Relaxed structures: Cu(001) on VN(110) (rock salt structure)

The metal film is strained to fit the substrate, and the learned potential PET-MAD placed it. DFT then relaxed the substrate's upper half and the film's two nearest planes, with the rest of the film rigid.

The substrate's slab alone (36 N and 36 V atoms), relaxed in r2SCAN+rVV10:
72
Lattice="-5.788 0 0 -2.894 -12.2782 0 0 0 25.6322" pbc="T T F"
N -7.23 -8.184 5.5
N -4.336 -8.184 5.5
N -4.336 -4.091 5.5
N -1.442 -4.091 5.5
N -4.336 0.001 5.5
N -1.442 0.001 5.5
V -7.231 -10.231 5.753
V -4.337 -10.231 5.753
V -7.231 -6.138 5.753
V -4.337 -6.138 5.753
V -4.337 -2.046 5.753
V -1.443 -2.046 5.753
V -5.78 -8.189 6.801
V -2.886 -8.189 6.801
V -5.78 -4.096 6.801
V -2.886 -4.096 6.801
V -5.78 -0.003 6.801
V -2.886 -0.003 6.801
N -5.785 -10.235 6.971
N -2.891 -10.235 6.971
N -5.785 -6.142 6.971
N -2.891 -6.142 6.971
N -5.785 -2.05 6.971
N -2.891 -2.05 6.971
V -7.235 -10.232 8.432
V -4.341 -10.232 8.432
N -7.235 -8.185 8.432
N -4.341 -8.185 8.432
V -4.341 -6.139 8.432
V -1.447 -6.139 8.432
N -4.341 -4.093 8.432
N -1.447 -4.093 8.432
V -4.341 -2.046 8.432
V -1.447 -2.046 8.432
N -4.341 0 8.432
N -1.447 0 8.432
V -2.902 -12.159 9.802
V -2.889 -8.309 9.802
V -5.788 -8.063 9.809
V -5.782 -4.218 9.805
V -2.887 -3.974 9.812
V -2.884 -0.126 9.801
N -5.789 -10.233 9.885
N -2.895 -10.234 9.906
N -5.79 -6.141 9.905
N -2.893 -6.141 9.886
N -5.788 -2.048 9.885
N -2.896 -2.05 9.906
N -7.238 -8.187 11.311
N -4.343 -8.19 11.31
N -4.345 -4.095 11.31
N -1.448 -4.096 11.311
N -4.343 -0.004 11.303
N -1.45 -0.001 11.312
V -7.208 -10.233 11.514
V -4.379 -10.235 11.518
V -4.321 -6.143 11.513
V -1.489 -6.144 11.526
V -4.382 -2.051 11.521
V -1.423 -2.047 11.512
V -2.895 -12.119 12.543
V -2.899 -8.365 12.548
V -5.793 -8.022 12.547
V -5.793 -4.258 12.546
V -2.9 -3.918 12.543
V -2.9 -0.162 12.544
N -5.794 -10.238 12.739
N -2.899 -6.139 12.734
N -5.791 -2.046 12.739
N -2.898 -10.241 12.896
N -5.794 -6.141 12.895
N -2.899 -2.041 12.895

The substrate's slab alone (36 N and 36 V atoms), relaxed in r2SCAN+rVV10:
72
Lattice="-5.788 0 0 -2.894 -12.2782 0 0 0 25.6322" pbc="T T F"
N -7.23 -8.184 5.5
N -4.336 -8.184 5.5
N -4.336 -4.091 5.5
N -1.442 -4.091 5.5
N -4.336 0.001 5.5
N -1.442 0.001 5.5
V -7.231 -10.231 5.753
V -4.337 -10.231 5.753
V -7.231 -6.138 5.753
V -4.337 -6.138 5.753
V -4.337 -2.046 5.753
V -1.443 -2.046 5.753
V -5.78 -8.189 6.801
V -2.886 -8.189 6.801
V -5.78 -4.096 6.801
V -2.886 -4.096 6.801
V -5.78 -0.003 6.801
V -2.886 -0.003 6.801
N -5.785 -10.235 6.971
N -2.891 -10.235 6.971
N -5.785 -6.142 6.971
N -2.891 -6.142 6.971
N -5.785 -2.05 6.971
N -2.891 -2.05 6.971
V -7.235 -10.232 8.432
V -4.341 -10.232 8.432
N -7.235 -8.185 8.432
N -4.341 -8.185 8.432
V -4.341 -6.139 8.432
V -1.447 -6.139 8.432
N -4.341 -4.093 8.432
N -1.447 -4.093 8.432
V -4.341 -2.046 8.432
V -1.447 -2.046 8.432
N -4.341 0 8.432
N -1.447 0 8.432
V -5.787 -8.194 9.807
V -2.893 -8.194 9.807
V -5.787 -4.101 9.807
V -2.893 -4.101 9.807
V -5.787 -0.008 9.807
V -2.893 -0.008 9.807
N -5.789 -10.237 9.9
N -2.895 -10.237 9.9
N -5.789 -6.145 9.9
N -2.895 -6.145 9.9
N -5.789 -2.052 9.9
N -2.895 -2.052 9.9
N -7.237 -8.19 11.314
N -4.343 -8.19 11.314
N -4.343 -4.097 11.314
N -1.449 -4.097 11.314
N -4.343 -0.004 11.314
N -1.449 -0.004 11.314
V -7.24 -10.236 11.511
V -4.346 -10.236 11.511
V -4.346 -6.143 11.511
V -1.452 -6.143 11.511
V -4.346 -2.05 11.511
V -1.452 -2.05 11.511
V -5.791 -8.189 12.538
V -2.897 -8.189 12.538
V -5.791 -4.097 12.538
V -2.897 -4.097 12.538
V -2.897 -0.004 12.538
V -0.003 -0.004 12.538
N -5.791 -10.235 12.808
N -2.897 -10.235 12.808
N -5.791 -6.142 12.808
N -2.897 -6.142 12.808
N -5.791 -2.05 12.808
N -2.897 -2.05 12.808

The strained film alone (44 Cu atoms), relaxed in r2SCAN+rVV10:
44
Lattice="-5.788 0 0 -2.894 -12.2782 0 0 0 25.6322" pbc="T T F"
Cu -6.032 -12.032 15.139
Cu -3.665 -10.915 15.139
Cu -7.085 -9.799 15.139
Cu -4.717 -8.683 15.139
Cu -2.349 -7.567 15.139
Cu -5.769 -6.451 15.139
Cu -3.401 -5.334 15.139
Cu -1.034 -4.218 15.139
Cu -4.454 -3.102 15.139
Cu -2.086 -1.986 15.139
Cu -5.506 -0.87 15.139
Cu -7.741 -11.473 16.852
Cu -5.374 -10.357 16.852
Cu -3.006 -9.241 16.852
Cu -6.426 -8.125 16.852
Cu -4.058 -7.008 16.852
Cu -1.69 -5.892 16.852
Cu -5.111 -4.776 16.852
Cu -2.743 -3.66 16.852
Cu -6.163 -2.544 16.852
Cu -3.795 -1.427 16.852
Cu -1.427 -0.311 16.852
Cu -6.031 -12.031 18.65
Cu -3.663 -10.914 18.65
Cu -7.083 -9.798 18.65
Cu -4.716 -8.682 18.65
Cu -2.348 -7.566 18.65
Cu -5.768 -6.45 18.65
Cu -3.4 -5.333 18.65
Cu -1.032 -4.217 18.65
Cu -4.452 -3.101 18.65
Cu -2.085 -1.985 18.65
Cu -5.505 -0.869 18.65
Cu -7.741 -11.473 20.431
Cu -5.373 -10.356 20.431
Cu -3.006 -9.24 20.431
Cu -6.426 -8.124 20.431
Cu -4.058 -7.008 20.431
Cu -1.69 -5.891 20.431
Cu -5.11 -4.775 20.431
Cu -2.743 -3.659 20.431
Cu -6.163 -2.543 20.431
Cu -3.795 -1.427 20.431
Cu -1.427 -0.31 20.431
